Relaxed structures from a DFT study of the Os2Al3-type Ru2Al3(110) / 8 F atoms per nm² / Os2Al3-type Ru2Al3(110) junction

They can include metastable forms and reference structures, such as a clean host or a free molecule. Learned potentials proposed many of the starting structures, and made any amorphous part.

The stack (Al63F5Ru42), relaxed in r2SCAN under constraints:
110
Lattice="7.4671 0 0 2.5361 8.3256 0 0 0 37" pbc="T T F"
Ru 6.021 0.44 6.5
Al 3.284 1.274 6.5
Al 0.634 2.081 6.5
Al 5.451 2.888 6.5
Ru 2.714 3.722 6.5
Ru 7.289 4.603 6.5
Al 4.552 5.437 6.5
Al 1.902 6.244 6.5
Al 6.719 7.051 6.5
Ru 3.982 7.885 6.5
Al 0 0 8.676
Al 4.817 0.807 8.676
Ru 2.08 1.641 8.676
Ru 6.655 2.522 8.676
Al 3.918 3.356 8.676
Al 1.268 4.163 8.676
Al 6.085 4.97 8.676
Ru 3.348 5.804 8.676
Ru 7.923 6.685 8.676
Al 5.186 7.519 8.676
Ru 6.005 0.441 10.85
Al 3.291 1.269 10.838
Al 8.091 2.071 10.845
Al 5.452 2.891 10.832
Ru 2.711 3.727 10.833
Al 4.55 5.438 10.841
Al 6.723 7.045 10.844
Ru 3.973 7.885 10.842
Ru 7.296 4.603 10.855
Al 9.368 6.255 10.85
Al 7.464 0.011 13.006
Al 4.803 0.798 13.046
Ru 2.082 1.635 13.011
Ru 6.631 2.526 13.029
Al 3.954 3.343 12.992
Al 8.721 4.17 13.034
Al 6.085 5.002 13.025
Ru 3.373 5.816 13.048
Al 5.171 7.53 12.993
Ru 7.924 6.693 13.062
Al 8.068 2.126 15.091
Ru 2.702 3.67 15.085
Al 1.908 6.176 15.145
Al 3.262 1.24 15.2
Al 4.58 5.284 15.157
Ru 6.076 0.438 15.262
Al 5.416 2.834 15.264
Ru 7.221 4.591 15.275
Al 6.923 6.994 15.359
F 5.293 7.741 15.476
F 4.569 5.627 16.916
F 3.309 1.239 17.018
Al 0.006 0.019 17.305
Al 8.707 4.206 17.275
Ru 6.866 2.474 17.411
F 2.933 3.698 17.496
Ru 8.168 6.64 17.451
Al 4.943 0.821 17.643
Al 6.125 4.96 17.641
F 4.19 7.893 17.676
Ru 5.527 2.901 19.513
Al 3.061 3.652 19.462
Al 4.28 7.826 19.541
Ru 6.48 0.296 19.614
Al 0.858 2.039 19.582
Ru 7.802 4.509 19.583
Al 2.201 6.191 19.586
Al 6.936 7.017 19.731
Ru 3.612 1.228 19.872
Ru 4.896 5.352 19.881
Ru 7.058 2.43 21.771
Al 1.485 4.114 21.788
Ru 8.388 6.566 21.814
Al 2.736 8.3 21.808
Al 5.013 0.77 21.885
Al 2.309 1.59 21.902
Ru 4.161 3.305 21.866
Al 6.295 4.937 21.892
Al 3.581 5.767 21.906
Ru 5.429 7.474 21.862
Ru 6.437 0.343 24.014
Ru 3.541 1.235 24.042
Al 0.781 2.063 24.021
Al 5.614 2.869 24.007
Al 2.951 3.677 24.028
Ru 7.711 4.502 24.012
Ru 4.804 5.379 24.044
Al 2.058 6.227 24.039
Al 6.881 7.03 24.011
Al 4.237 7.839 24.023
Al 4.98 0.786 26.194
Al 2.33 1.593 26.194
Ru 7.06 2.427 26.194
Ru 4.168 3.308 26.194
Al 1.431 4.142 26.194
Al 6.248 4.949 26.194
Al 3.598 5.756 26.194
Ru 8.328 6.59 26.194
Ru 5.436 7.471 26.194
Al 2.699 8.305 26.194
Ru 6.426 0.346 28.37
Ru 3.534 1.227 28.37
Al 0.796 2.06 28.37
Al 5.614 2.867 28.37
Al 2.964 3.675 28.37
Ru 7.694 4.508 28.37
Ru 4.802 5.389 28.37
Al 2.065 6.223 28.37
Al 6.882 7.03 28.37
Al 4.232 7.837 28.37

The stack (Al63F5Ru42), relaxed in r2SCAN under constraints:
110
Lattice="7.4671 0 0 2.5361 8.3256 0 0 0 37" pbc="T T F"
Ru 6.021 0.44 6.5
Al 3.284 1.274 6.5
Al 0.634 2.081 6.5
Al 5.451 2.888 6.5
Ru 2.714 3.722 6.5
Ru 7.289 4.603 6.5
Al 4.552 5.437 6.5
Al 1.902 6.244 6.5
Al 6.719 7.051 6.5
Ru 3.982 7.885 6.5
Al 0 0 8.676
Al 4.817 0.807 8.676
Ru 2.08 1.641 8.676
Ru 6.655 2.522 8.676
Al 3.918 3.356 8.676
Al 1.268 4.163 8.676
Al 6.085 4.97 8.676
Ru 3.348 5.804 8.676
Ru 7.923 6.685 8.676
Al 5.186 7.519 8.676
Ru 6.01 0.44 10.846
Al 3.288 1.272 10.836
Al 8.093 2.075 10.849
Al 5.456 2.89 10.834
Ru 2.71 3.723 10.832
Al 4.554 5.439 10.842
Al 9.369 6.256 10.847
Al 6.722 7.048 10.843
Ru 3.974 7.889 10.841
Ru 7.293 4.606 10.858
Al 7.459 0.004 13.02
Al 4.806 0.783 13.021
Ru 2.089 1.622 13.031
Ru 6.637 2.52 13.033
Al 3.956 3.343 12.988
Al 8.72 4.158 13.03
Al 6.076 4.987 13.046
Ru 3.359 5.809 13.026
Al 5.165 7.522 12.996
Ru 7.918 6.686 13.059
Al 3.363 1.373 15.137
Al 8.09 2.122 15.1
Ru 2.736 3.751 15.078
Al 1.894 6.211 15.137
Al 4.585 5.456 15.211
Ru 6.011 0.47 15.27
Al 5.437 2.933 15.261
Ru 7.268 4.585 15.273
Al 6.914 6.993 15.363
F 5.15 7.307 15.469
F 3.217 1.095 16.896
F 4.558 5.481 17.033
Al 7.436 0.002 17.299
Al 8.704 4.148 17.28
Ru 6.836 2.438 17.408
F 2.911 3.598 17.499
Ru 8.16 6.607 17.451
Al 4.857 0.781 17.646
Al 6.159 4.899 17.643
F 4.136 7.808 17.663
Ru 5.5 2.847 19.514
Al 3.034 3.6 19.472
Al 4.265 7.796 19.525
Ru 6.455 0.261 19.611
Al 0.832 1.997 19.575
Ru 7.787 4.47 19.585
Al 2.184 6.153 19.592
Al 6.914 6.974 19.725
Ru 3.602 1.18 19.882
Ru 4.862 5.313 19.873
Ru 7.041 2.401 21.77
Al 1.466 4.087 21.794
Ru 8.367 6.536 21.813
Al 2.719 8.269 21.8
Al 5 0.741 21.895
Al 2.287 1.564 21.903
Ru 4.143 3.279 21.869
Al 6.273 4.91 21.883
Al 3.567 5.739 21.906
Ru 5.41 7.446 21.86
Ru 6.419 0.309 24.014
Ru 3.521 1.201 24.042
Al 0.761 2.03 24.021
Al 5.594 2.835 24.007
Al 2.931 3.643 24.03
Ru 7.689 4.469 24.011
Ru 4.784 5.345 24.045
Al 2.038 6.192 24.038
Al 6.86 6.995 24.01
Al 4.216 7.805 24.02
Al 4.96 0.753 26.194
Al 2.311 1.56 26.194
Ru 7.04 2.394 26.194
Ru 4.148 3.275 26.194
Al 1.411 4.109 26.194
Al 6.228 4.916 26.194
Al 3.579 5.723 26.194
Ru 8.308 6.557 26.194
Ru 5.416 7.438 26.194
Al 2.679 8.271 26.194
Ru 6.406 0.312 28.369
Ru 3.514 1.193 28.369
Al 0.777 2.027 28.369
Al 5.594 2.834 28.369
Al 2.945 3.641 28.369
Ru 7.674 4.475 28.369
Ru 4.782 5.356 28.369
Al 2.045 6.19 28.369
Al 6.862 6.997 28.369
Al 4.213 7.804 28.369

The stack (Al63F5Ru42), relaxed in r2SCAN under constraints:
110
Lattice="7.4671 0 0 2.5361 8.3256 0 0 0 37" pbc="T T F"
Ru 6.021 0.44 6.5
Al 3.284 1.274 6.5
Al 0.634 2.081 6.5
Al 5.451 2.888 6.5
Ru 2.714 3.722 6.5
Ru 7.289 4.603 6.5
Al 4.552 5.437 6.5
Al 1.902 6.244 6.5
Al 6.719 7.051 6.5
Ru 3.982 7.885 6.5
Al 0 0 8.676
Al 4.817 0.807 8.676
Ru 2.08 1.641 8.676
Ru 6.655 2.522 8.676
Al 3.918 3.356 8.676
Al 1.268 4.163 8.676
Al 6.085 4.97 8.676
Ru 3.348 5.804 8.676
Ru 7.923 6.685 8.676
Al 5.186 7.519 8.676
Al 3.288 1.276 10.843
Al 5.465 2.886 10.819
Ru 2.707 3.732 10.828
Al 4.57 5.435 10.844
Al 9.354 6.259 10.808
Ru 6.006 0.446 10.852
Al 0.633 2.078 10.851
Ru 7.265 4.62 10.875
Al 6.715 7.059 10.857
Ru 3.981 7.882 10.85
Al 3.993 3.302 12.941
Al 7.462 0.017 12.985
Al 4.8 0.776 13.047
Ru 2.096 1.604 13.049
Ru 6.64 2.529 13.035
Al 8.718 4.135 12.978
Ru 3.319 5.777 12.99
Al 5.162 7.498 13.029
Ru 7.954 6.687 13.064
Al 6.1 4.986 13.15
Ru 2.816 3.798 14.99
Al 8.118 2.147 15.12
Ru 4.575 5.451 15.149
Al 3.34 1.314 15.232
Al 2.029 6.33 15.196
Ru 6.081 0.503 15.253
Al 5.493 3.027 15.288
Ru 7.468 4.594 15.267
Al 6.96 6.985 15.357
F 5.344 7.757 15.533
F 3.369 1.268 17.095
Al 0.072 0.068 17.288
Al 1.38 4.127 17.283
Ru 6.913 2.489 17.406
F 4.703 5.514 17.398
Ru 8.273 6.64 17.434
Al 6.353 4.964 17.511
Al 5.037 0.777 17.566
F 3.036 3.658 17.708
F 4.232 7.896 17.702
Ru 6.481 0.354 19.584
Al 0.866 2.067 19.571
Al 2.998 3.69 19.601
Ru 7.76 4.519 19.561
Al 2.155 6.224 19.604
Al 4.26 7.865 19.581
Al 5.679 2.879 19.704
Ru 4.823 5.417 19.738
Al 6.95 7.035 19.703
Ru 3.573 1.24 19.752
Al 0.187 0.003 21.808
Al 4.997 0.813 21.828
Al 2.326 1.627 21.838
Ru 7.09 2.451 21.802
Ru 4.171 3.346 21.844
Al 1.452 4.167 21.807
Al 6.267 4.976 21.814
Al 3.599 5.788 21.847
Ru 8.358 6.611 21.807
Ru 5.434 7.499 21.842
Ru 6.437 0.374 23.997
Ru 3.538 1.257 24.007
Al 0.8 2.091 24.002
Al 5.623 2.895 23.991
Al 2.969 3.705 24.002
Ru 7.704 4.538 23.996
Ru 4.808 5.418 24.012
Al 2.067 6.254 24.005
Al 6.889 7.06 23.991
Al 4.238 7.867 24.002
Al 0.169 0.009 26.169
Al 4.986 0.816 26.169
Al 2.337 1.623 26.169
Ru 7.066 2.457 26.169
Ru 4.174 3.338 26.169
Al 1.437 4.172 26.169
Al 6.254 4.979 26.169
Al 3.605 5.786 26.169
Ru 8.334 6.62 26.169
Ru 5.442 7.501 26.169
Ru 6.432 0.376 28.345
Ru 3.54 1.257 28.345
Al 0.803 2.09 28.345
Al 5.62 2.897 28.345
Al 2.971 3.705 28.345
Ru 7.7 4.538 28.345
Ru 4.808 5.419 28.345
Al 2.071 6.253 28.345
Al 6.888 7.06 28.345
Al 4.239 7.867 28.345

The stack (Al63F5Ru42), relaxed in r2SCAN under constraints:
110
Lattice="7.4671 0 0 2.5361 8.3256 0 0 0 37" pbc="T T F"
Ru 6.021 0.44 6.5
Al 3.284 1.274 6.5
Al 0.634 2.081 6.5
Al 5.451 2.888 6.5
Ru 2.714 3.722 6.5
Ru 7.289 4.603 6.5
Al 4.552 5.437 6.5
Al 1.902 6.244 6.5
Al 6.719 7.051 6.5
Ru 3.982 7.885 6.5
Al 0 0 8.676
Al 4.817 0.807 8.676
Ru 2.08 1.641 8.676
Ru 6.655 2.522 8.676
Al 3.918 3.356 8.676
Al 1.268 4.163 8.676
Al 6.085 4.97 8.676
Ru 3.348 5.804 8.676
Ru 7.923 6.685 8.676
Al 5.186 7.519 8.676
Ru 6.016 0.441 10.849
Al 3.284 1.274 10.839
Al 0.635 2.084 10.849
Al 5.454 2.889 10.821
Ru 2.714 3.731 10.836
Al 4.561 5.436 10.846
Al 9.365 6.244 10.847
Al 6.719 7.052 10.841
Ru 3.984 7.878 10.845
Ru 7.273 4.61 10.859
Al 7.457 0.005 13.002
Al 4.791 0.804 13.04
Ru 2.096 1.629 13.008
Ru 6.62 2.537 13.014
Al 3.946 3.333 12.975
Al 8.723 4.154 12.998
Ru 3.38 5.793 13.034
Ru 7.912 6.676 13.032
Al 5.224 7.511 13.024
Al 6.055 4.982 13.09
Al 8.085 2.103 15.03
Ru 2.761 3.786 15.073
Ru 3.926 7.834 15.118
Ru 5.996 0.459 15.219
Al 9.346 6.25 15.157
Al 3.242 1.257 15.295
Al 5.412 2.892 15.256
Ru 7.294 4.593 15.29
Al 6.694 7.046 15.332
Ru 4.61 5.408 15.414
Al 0.092 0.223 17.227
F 3.26 0.99 17.152
Al 8.657 4.084 17.31
Ru 8.289 6.637 17.449
Al 4.978 0.68 17.487
F 0.841 2.002 17.502
Ru 3.733 6.32 17.466
Al 6.186 5.206 17.565
F 2.816 3.425 17.809
F 4.969 2.329 18.252
F 2.257 1.375 19.371
Al 8.039 2.149 19.388
Ru 6.512 0.263 19.637
Al 2.97 3.825 19.589
Ru 7.705 4.548 19.621
Al 2.107 6.22 19.617
Al 4.192 7.918 19.604
Ru 4.818 5.519 19.679
Al 6.964 7.006 19.726
Al 5.624 3.075 19.774
Al 5.036 0.808 21.826
Al 2.392 1.603 21.807
Ru 7.107 2.418 21.764
Ru 4.174 3.341 21.781
Al 1.488 4.12 21.79
Al 6.303 4.964 21.849
Ru 5.481 7.498 21.81
Al 2.772 8.314 21.836
Al 3.602 5.789 21.867
Ru 8.391 6.59 21.857
Ru 6.48 0.368 23.997
Ru 3.586 1.251 23.99
Al 0.843 2.08 23.984
Al 5.662 2.878 23.977
Al 3.006 3.694 23.999
Ru 7.74 4.518 23.988
Ru 4.854 5.407 24.009
Al 2.111 6.243 24.023
Al 6.935 7.062 24.002
Al 4.283 7.864 24.005
Al 5.027 0.805 26.165
Al 2.377 1.612 26.165
Ru 7.107 2.446 26.165
Ru 4.215 3.327 26.165
Al 1.477 4.161 26.165
Al 6.295 4.968 26.165
Al 3.645 5.775 26.165
Ru 8.375 6.609 26.165
Ru 5.483 7.49 26.165
Al 2.745 8.324 26.165
Ru 6.473 0.365 28.341
Ru 3.581 1.246 28.341
Al 0.843 2.079 28.341
Al 5.661 2.886 28.341
Al 3.011 3.694 28.341
Ru 7.741 4.527 28.341
Ru 4.849 5.408 28.341
Al 2.111 6.242 28.341
Al 6.929 7.049 28.341
Al 4.279 7.856 28.341

The stack (Al63F5Ru42), relaxed in r2SCAN under constraints:
110
Lattice="7.4671 0 0 2.5361 8.3256 0 0 0 37" pbc="T T F"
Ru 6.021 0.44 6.5
Al 3.284 1.274 6.5
Al 0.634 2.081 6.5
Al 5.451 2.888 6.5
Ru 2.714 3.722 6.5
Ru 7.289 4.603 6.5
Al 4.552 5.437 6.5
Al 1.902 6.244 6.5
Al 6.719 7.051 6.5
Ru 3.982 7.885 6.5
Al 0 0 8.676
Al 4.817 0.807 8.676
Ru 2.08 1.641 8.676
Ru 6.655 2.522 8.676
Al 3.918 3.356 8.676
Al 1.268 4.163 8.676
Al 6.085 4.97 8.676
Ru 3.348 5.804 8.676
Ru 7.923 6.685 8.676
Al 5.186 7.519 8.676
Ru 6.01 0.438 10.844
Al 3.282 1.27 10.829
Al 5.447 2.89 10.842
Ru 2.721 3.719 10.825
Al 6.728 7.049 10.847
Ru 3.971 7.895 10.826
Al 8.097 2.086 10.852
Ru 7.269 4.614 10.863
Al 4.565 5.44 10.855
Al 9.366 6.245 10.881
Al 8.711 4.162 12.949
Al 7.433 0.004 12.966
Al 4.785 0.809 12.999
Ru 2.109 1.633 13.028
Ru 6.64 2.532 13.041
Al 3.959 3.36 13.021
Ru 3.323 5.778 12.988
Al 5.159 7.511 12.979
Al 6.009 4.993 13.137
Ru 7.839 6.693 13.126
Al 0.676 2.087 15.055
Al 1.911 6.207 15.148
Ru 5.92 0.486 15.227
Al 3.474 1.372 15.207
Ru 2.771 3.704 15.21
Ru 7.55 4.514 15.227
Al 5.535 3.005 15.278
Al 6.728 6.895 15.442
F 5.436 8.101 15.705
F 3.259 7.176 15.771
F 5.368 5.805 16.173
F 1.174 1.139 16.618
Ru 4.01 3.186 17.327
Al 2.685 8.058 17.274
Ru 6.882 2.455 17.381
Al 1.448 4.194 17.364
Al 6.116 4.816 17.51
Ru 8.118 6.622 17.454
Al 5.006 0.812 17.57
F 4.287 7.428 17.916
Ru 6.515 0.301 19.549
Al 0.83 2.063 19.524
Al 2.08 6.164 19.547
Ru 3.538 1.231 19.631
Al 5.619 2.848 19.605
Al 2.928 3.646 19.567
Ru 7.692 4.497 19.557
Ru 4.745 5.331 19.621
Al 6.896 7.02 19.697
Al 4.198 7.887 19.663
Al 4.958 0.76 21.743
Al 6.217 4.934 21.741
Al 2.296 1.58 21.772
Ru 7.036 2.407 21.756
Ru 4.138 3.297 21.775
Al 1.399 4.121 21.759
Al 3.548 5.744 21.778
Ru 8.321 6.566 21.774
Ru 5.401 7.448 21.777
Al 2.667 8.288 21.805
Ru 3.506 1.211 23.944
Al 0.761 2.044 23.944
Al 5.585 2.851 23.94
Al 2.934 3.656 23.942
Ru 7.667 4.491 23.944
Ru 4.769 5.37 23.946
Al 6.853 7.01 23.943
Ru 6.391 0.331 23.954
Al 2.036 6.207 23.954
Al 4.209 7.82 23.956
Al 4.948 0.769 26.116
Al 2.299 1.576 26.116
Ru 7.028 2.41 26.116
Ru 4.136 3.291 26.116
Al 1.399 4.125 26.116
Al 6.216 4.932 26.116
Al 3.567 5.739 26.116
Ru 8.296 6.573 26.116
Ru 5.404 7.453 26.116
Al 2.667 8.287 26.116
Ru 6.394 0.328 28.292
Ru 3.502 1.209 28.292
Al 0.765 2.043 28.292
Al 5.582 2.85 28.292
Al 2.933 3.657 28.292
Ru 7.662 4.491 28.292
Ru 4.77 5.372 28.292
Al 2.033 6.206 28.292
Al 6.85 7.013 28.292
Al 4.201 7.82 28.292

The stack (Al63F5Ru42), relaxed in r2SCAN under constraints:
110
Lattice="7.4671 0 0 2.5361 8.3256 0 0 0 37" pbc="T T F"
Ru 6.021 0.44 6.5
Al 3.284 1.274 6.5
Al 0.634 2.081 6.5
Al 5.451 2.888 6.5
Ru 2.714 3.722 6.5
Ru 7.289 4.603 6.5
Al 4.552 5.437 6.5
Al 1.902 6.244 6.5
Al 6.719 7.051 6.5
Ru 3.982 7.885 6.5
Al 0 0 8.676
Al 4.817 0.807 8.676
Ru 2.08 1.641 8.676
Ru 6.655 2.522 8.676
Al 3.918 3.356 8.676
Al 1.268 4.163 8.676
Al 6.085 4.97 8.676
Ru 3.348 5.804 8.676
Ru 7.923 6.685 8.676
Al 5.186 7.519 8.676
Al 0.653 2.095 10.813
Ru 7.285 4.607 10.822
Al 4.551 5.443 10.836
Al 9.354 6.245 10.834
Al 6.712 7.061 10.823
Ru 3.974 7.893 10.834
Ru 6.004 0.456 10.851
Al 3.293 1.272 10.857
Al 5.433 2.9 10.892
Ru 2.746 3.713 10.873
Al 8.729 4.186 12.934
Ru 6.783 2.497 13.016
Al 6.107 4.913 12.995
Ru 3.306 5.777 13.029
Ru 7.858 6.696 13.026
Al 5.187 7.452 12.983
Al 2.547 8.287 12.992
Al 4.813 0.848 13.069
Ru 2.093 1.609 13.072
Al 3.871 3.35 13.224
Al 9.261 6.379 15.039
Al 6.607 7.488 15.116
Ru 6.181 0.44 15.195
Al 4.32 5.534 15.189
Ru 4.017 7.872 15.241
Ru 3.562 1.637 15.315
Al 0.77 2.002 15.263
Al 5.775 2.886 15.254
F 5.881 4.735 15.491
F 3.494 4.449 16.324
F 8.684 5.21 16.335
F 6.755 6.908 16.967
Al 4.873 0.537 17.414
Ru 2.101 1.444 17.446
Al 4.972 7.215 17.448
Al 2.552 8.21 17.426
Ru 6.733 2.254 17.486
Al 3.967 3.107 17.485
Al 8.566 3.915 17.634
F 5.039 5.422 17.726
Al 4.642 5.211 19.542
Ru 6.133 0.141 19.621
Ru 3.508 0.978 19.562
Ru 2.752 3.479 19.621
Al 0.663 1.874 19.684
Al 5.504 2.672 19.659
Al 1.953 5.989 19.733
Al 6.802 6.816 19.745
Ru 3.991 7.712 19.666
Ru 7.366 4.372 19.758
Al 4.855 0.573 21.797
Ru 2.095 1.421 21.829
Al 3.953 3.101 21.83
Al 6.076 4.75 21.835
Ru 3.415 5.563 21.816
Ru 6.687 2.277 21.866
Al 1.298 3.951 21.851
Ru 7.967 6.458 21.891
Al 5.222 7.312 21.852
Al 2.559 8.079 21.867
Ru 6.033 0.218 24.02
Al 3.31 1.048 24.014
Al 0.654 1.853 24.034
Al 5.469 2.661 24.022
Ru 2.737 3.493 24.017
Ru 7.303 4.377 24.02
Al 4.574 5.209 24.019
Al 1.936 6.017 24.024
Al 6.741 6.827 24.036
Ru 4.009 7.662 24.024
Al 4.84 0.58 26.19
Ru 2.103 1.414 26.19
Ru 6.678 2.295 26.19
Al 3.941 3.129 26.19
Al 1.291 3.936 26.19
Al 6.108 4.743 26.19
Ru 3.371 5.577 26.19
Ru 7.946 6.457 26.19
Al 5.209 7.291 26.19
Al 2.559 8.098 26.19
Ru 6.044 0.213 28.366
Al 3.307 1.047 28.366
Al 0.657 1.854 28.366
Al 5.474 2.661 28.366
Ru 2.737 3.495 28.366
Ru 7.312 4.376 28.366
Al 4.575 5.21 28.366
Al 1.925 6.017 28.366
Al 6.742 6.824 28.366
Ru 4.005 7.658 28.366

The stack (Al63F5Ru42), relaxed in r2SCAN under constraints:
110
Lattice="7.4671 0 0 2.5361 8.3256 0 0 0 37" pbc="T T F"
Ru 6.021 0.44 6.5
Al 3.284 1.274 6.5
Al 0.634 2.081 6.5
Al 5.451 2.888 6.5
Ru 2.714 3.722 6.5
Ru 7.289 4.603 6.5
Al 4.552 5.437 6.5
Al 1.902 6.244 6.5
Al 6.719 7.051 6.5
Ru 3.982 7.885 6.5
Al 0 0 8.676
Al 4.817 0.807 8.676
Ru 2.08 1.641 8.676
Ru 6.655 2.522 8.676
Al 3.918 3.356 8.676
Al 1.268 4.163 8.676
Al 6.085 4.97 8.676
Ru 3.348 5.804 8.676
Ru 7.923 6.685 8.676
Al 5.186 7.519 8.676
Ru 6.011 0.439 10.846
Al 3.281 1.272 10.823
Al 8.098 2.095 10.847
Al 5.445 2.892 10.836
Ru 2.734 3.736 10.839
Al 6.738 7.046 10.828
Ru 3.965 7.891 10.831
Ru 7.262 4.615 10.868
Al 4.571 5.445 10.864
Al 1.904 6.238 10.89
Al 8.715 4.156 12.92
Al 5.197 7.518 12.935
Al 7.422 0.025 12.96
Al 4.789 0.803 12.996
Ru 2.107 1.623 13.013
Ru 6.624 2.53 13.044
Al 3.965 3.339 13.018
Ru 3.352 5.753 13.025
Ru 7.832 6.689 13.123
Al 6.027 4.974 13.151
Al 0.641 2.007 15.035
F 3.512 6.594 15.101
Ru 5.915 0.461 15.246
Al 3.448 1.34 15.207
Ru 2.746 3.64 15.194
Ru 7.617 4.471 15.219
Al 9.277 6.336 15.205
Al 5.529 3.021 15.284
Al 6.689 6.828 15.457
F 5.4 8.039 15.62
F 5.388 5.811 16.311
F 1.2 1.055 16.521
Ru 3.989 3.131 17.324
Al 2.566 8.184 17.315
Ru 6.861 2.434 17.386
Al 1.454 4.134 17.387
Ru 8.168 6.587 17.432
Al 6.116 4.761 17.55
Al 4.941 0.776 17.589
F 4.117 7.392 17.768
Al 0.818 2.004 19.521
Ru 6.459 0.271 19.563
Ru 3.5 1.18 19.635
Al 5.602 2.799 19.615
Al 2.914 3.599 19.577
Ru 7.681 4.465 19.554
Ru 4.738 5.276 19.649
Al 2.082 6.131 19.556
Al 4.202 7.802 19.57
Al 6.871 6.979 19.684
Al 4.932 0.711 21.75
Al 6.203 4.893 21.75
Al 2.274 1.536 21.775
Ru 7.02 2.363 21.751
Ru 4.119 3.247 21.79
Al 1.381 4.077 21.762
Al 3.529 5.694 21.786
Ru 8.303 6.523 21.767
Ru 5.37 7.405 21.768
Al 2.666 8.239 21.778
Ru 6.377 0.284 23.945
Ru 3.485 1.165 23.946
Al 0.742 1.999 23.942
Al 5.568 2.802 23.942
Al 2.912 3.611 23.945
Ru 7.646 4.446 23.942
Ru 4.75 5.324 23.949
Al 6.832 6.967 23.934
Al 4.186 7.775 23.949
Al 2.013 6.163 23.952
Al 4.929 0.723 26.113
Al 2.28 1.53 26.113
Ru 7.009 2.364 26.113
Ru 4.117 3.245 26.113
Al 1.38 4.079 26.113
Al 6.197 4.886 26.113
Al 3.548 5.693 26.113
Ru 8.277 6.527 26.113
Ru 5.385 7.408 26.113
Al 2.648 8.241 26.113
Ru 6.375 0.282 28.289
Ru 3.483 1.163 28.289
Al 0.746 1.997 28.289
Al 5.563 2.804 28.289
Al 2.914 3.611 28.289
Ru 7.643 4.445 28.289
Ru 4.751 5.326 28.289
Al 2.014 6.16 28.289
Al 6.831 6.967 28.289
Al 4.182 7.774 28.289

The stack (Al63F5Ru42), relaxed in r2SCAN under constraints:
110
Lattice="7.4671 0 0 2.5361 8.3256 0 0 0 37" pbc="T T F"
Ru 6.021 0.44 6.5
Al 3.284 1.274 6.5
Al 0.634 2.081 6.5
Al 5.451 2.888 6.5
Ru 2.714 3.722 6.5
Ru 7.289 4.603 6.5
Al 4.552 5.437 6.5
Al 1.902 6.244 6.5
Al 6.719 7.051 6.5
Ru 3.982 7.885 6.5
Al 0 0 8.676
Al 4.817 0.807 8.676
Ru 2.08 1.641 8.676
Ru 6.655 2.522 8.676
Al 3.918 3.356 8.676
Al 1.268 4.163 8.676
Al 6.085 4.97 8.676
Ru 3.348 5.804 8.676
Ru 7.923 6.685 8.676
Al 5.186 7.519 8.676
Ru 6.016 0.443 10.847
Al 3.278 1.28 10.826
Al 0.635 2.082 10.838
Al 5.475 2.882 10.816
Ru 2.705 3.727 10.808
Ru 3.987 7.889 10.84
Ru 7.257 4.62 10.881
Al 4.59 5.432 10.859
Al 1.909 6.25 10.859
Al 6.715 7.06 10.869
Al 3.943 3.344 12.903
Al 4.76 0.786 12.983
Ru 2.076 1.639 13.035
Al 8.704 4.174 12.955
Ru 3.338 5.781 12.98
Al 9.985 8.324 12.968
Ru 6.643 2.538 13.068
Ru 7.918 6.686 13.079
Al 5.122 7.513 13.061
Al 5.99 5.016 13.257
Al 0.681 2.185 15.107
Ru 2.88 3.722 15.112
Al 2.12 6.206 15.134
Ru 5.916 0.614 15.157
Al 3.362 1.241 15.205
Ru 5.254 3.234 15.186
Ru 7.525 4.568 15.277
Al 6.973 6.957 15.337
F 5.357 7.716 15.415
F 3.178 7.015 16.36
F 1.017 1.044 16.496
F 3.302 1.07 17.104
Al 5.001 0.639 17.424
Ru 6.473 2.643 17.394
Al 6.307 5.094 17.367
Al 3.934 3.606 17.458
Al 1.331 4.082 17.477
F 4.584 5.491 17.504
Ru 8.162 6.627 17.467
Al 2.804 8.219 17.681
Al 6.62 7.126 19.518
Ru 5.988 0.505 19.612
Al 5.354 2.973 19.645
Ru 2.697 3.762 19.638
Ru 7.276 4.651 19.618
Al 4.483 5.565 19.613
Al 3.185 1.31 19.67
Al 8.042 2.157 19.701
Al 9.319 6.291 19.774
Ru 3.877 7.975 19.851
Al 4.778 0.876 21.833
Ru 6.607 2.582 21.829
Al 8.7 4.227 21.849
Al 6.039 5.022 21.812
Ru 7.857 6.754 21.826
Al 7.411 0.057 21.911
Ru 2.051 1.715 21.883
Al 3.889 3.407 21.864
Ru 3.326 5.839 21.875
Al 5.204 7.562 21.878
Ru 5.992 0.501 24.03
Al 3.262 1.335 24.031
Al 8.074 2.142 24.033
Al 5.428 2.946 24.028
Ru 2.686 3.784 24.045
Ru 7.258 4.661 24.02
Al 4.534 5.49 24.03
Al 9.341 6.301 24.02
Al 6.7 7.108 24.037
Ru 3.961 7.941 24.037
Al 7.444 0.061 26.198
Al 4.794 0.868 26.198
Ru 2.057 1.702 26.198
Ru 6.632 2.583 26.198
Al 3.894 3.417 26.198
Al 8.712 4.224 26.198
Al 6.062 5.031 26.198
Ru 3.325 5.865 26.198
Ru 7.9 6.746 26.198
Al 5.162 7.58 26.198
Ru 5.998 0.502 28.374
Al 3.26 1.335 28.374
Al 8.078 2.142 28.374
Al 5.428 2.95 28.374
Ru 2.691 3.783 28.374
Ru 7.266 4.664 28.374
Al 4.528 5.498 28.374
Al 9.346 6.305 28.374
Al 6.696 7.112 28.374
Ru 3.959 7.946 28.374
